Relaxed structures: Cmcm ScSi(111) on P63/mmc Ti2AlN(0001)

2 cells of ScSi(111) on 7 of Ti2AlN(0001), with [1-10] along [1-100]; the film is strained by +0.6% and −3.9% in the plane and +0.5% along its normal. The learned potential PET-MAD placed the film on the substrate, for up to three pairs of terminations. DFT then relaxed up to 6 Å on each side of the interface, with the rest of the substrate held and the rest of the film rigid, and the same atoms of each slab alone.

The interface (14 Al, 14 N, 20 Sc, 20 Si and 28 Ti atoms), relaxed in r2SCAN+rVV10:
96
Lattice="0 5.1531 0 -10.413 -2.5765 0 0 0 38.4" pbc="T T F"
Al -10.412 -0.862 6.831
Al -7.437 -0.862 6.831
Al -4.462 -0.862 6.831
Al -8.924 1.715 6.831
Al -5.949 1.715 6.831
Al -2.974 1.715 6.831
Al -1.486 4.291 6.831
Ti -8.926 -1.719 9.059
Ti -7.438 0.858 9.059
Ti -4.463 0.858 9.059
Ti -1.488 0.858 9.059
Ti -5.951 3.434 9.059
Ti -2.975 3.434 9.059
Ti 0 3.434 9.059
N -8.927 0.001 10.23
N -5.951 0.001 10.23
N -2.976 0.001 10.23
N -0.001 0.001 10.23
N -7.439 2.577 10.23
N -4.464 2.577 10.23
N -1.489 2.577 10.23
Ti -7.439 -0.859 11.392
Ti -4.464 -0.859 11.392
Ti -8.926 1.718 11.392
Ti -5.951 1.718 11.392
Ti -2.976 1.718 11.392
Ti -0.001 1.718 11.392
Ti -1.488 4.294 11.392
Al -8.925 -1.718 13.598
Al -7.438 0.859 13.598
Al -4.463 0.859 13.598
Al -1.488 0.859 13.598
Al -5.95 3.435 13.598
Al -2.975 3.435 13.598
Al 0 3.435 13.598
Ti -7.451 -0.873 15.816
Ti -4.459 -0.877 15.806
Ti -8.948 1.703 15.847
Ti -5.95 1.718 15.799
Ti -2.968 1.719 15.828
Ti -0.001 1.729 15.875
Ti -1.472 4.264 15.87
N -5.946 -0.027 16.938
N -8.931 0.005 17.034
N -2.982 -0.016 16.96
N -10.405 2.551 17.021
N -7.441 2.565 16.968
N -4.471 2.566 16.982
N -1.488 2.591 17.062
Ti -7.387 0.846 18.09
Ti -4.496 0.814 18.098
Ti -1.502 0.857 18.096
Ti -8.905 -1.726 18.154
Ti -5.967 3.429 18.153
Ti -3.039 3.465 18.2
Ti -10.351 0.842 18.371
Si -2.967 0.731 20.19
Si -8.278 1.947 20.184
Si -4.728 -0.846 20.287
Sc -5.545 1.818 20.644
Sc -0.265 0.598 20.655
Sc -7.502 -0.672 20.938
Si -9.98 0.531 21.149
Sc -2.245 3.177 21.054
Sc -3.008 0.507 22.999
Si -5.76 0.613 22.957
Sc -8.182 1.807 23.013
Si -0.518 4.475 22.951
Sc -10.183 -0.725 23.643
Sc -4.982 3.137 23.609
Si -7.447 -0.866 23.77
Si -2.255 2.992 23.791
Si -3.14 -0.724 25.516
Si -8.347 0.564 25.516
Sc -5.58 0.474 25.664
Sc -0.374 4.339 25.664
Sc -2.384 1.76 26.259
Sc -7.591 3.048 26.259
Si -10.031 -0.907 26.406
Si -4.825 2.958 26.406
Si -5.709 -0.78 28.106
Si -0.502 3.085 28.106
Sc -8.168 0.404 28.269
Sc -2.962 4.269 28.269
Sc -10.147 -2.164 28.859
Sc -4.941 1.7 28.859
Si -2.196 1.619 28.987
Si -7.402 2.908 28.987
Si -8.282 -0.9 30.808
Sc -5.496 -0.926 30.831
Sc -0.289 2.939 30.831
Si -3.076 2.964 30.808
Sc -2.339 0.382 31.388
Sc -7.545 1.67 31.388
Si -10.05 -2.254 31.689
Si -4.843 1.611 31.689

The strained slab of Cmcm ScSi(111) alone (20 Sc and 20 Si atoms), relaxed in r2SCAN+rVV10:
40
Lattice="0 5.1531 0 -10.413 -2.5765 0 0 0 25.6" pbc="T T F"
Si -3.133 0.546 7.05
Si -8.339 1.835 7.05
Sc -0.417 0.488 7.348
Sc -5.623 1.776 7.348
Sc -7.672 -0.768 7.913
Si -4.897 -0.801 7.906
Si -10.104 0.487 7.906
Sc -2.466 3.097 7.913
Si -5.764 0.56 9.757
Si -0.558 4.425 9.757
Sc -3.022 0.461 9.867
Sc -8.228 1.749 9.867
Sc -10.2 -0.791 10.471
Sc -4.993 3.074 10.471
Si -7.459 -0.919 10.63
Si -2.252 2.945 10.63
Si -8.35 0.501 12.353
Si -3.143 4.366 12.353
Sc -5.583 0.411 12.502
Sc -0.377 4.276 12.502
Sc -2.387 1.697 13.096
Sc -7.594 2.986 13.096
Si -10.034 -0.97 13.244
Si -4.828 2.895 13.244
Si -5.712 -0.843 14.943
Si -0.505 3.022 14.943
Sc -8.171 0.341 15.106
Sc -2.964 4.206 15.106
Sc -10.15 -2.227 15.697
Sc -4.944 1.638 15.697
Si -2.198 1.557 15.824
Si -7.405 2.845 15.824
Si -8.285 -0.963 17.645
Si -3.079 2.902 17.645
Sc -5.499 -0.989 17.668
Sc -0.292 2.876 17.668
Sc -2.342 0.319 18.225
Sc -7.548 1.608 18.225
Si -10.053 -2.317 18.527
Si -4.846 1.548 18.527
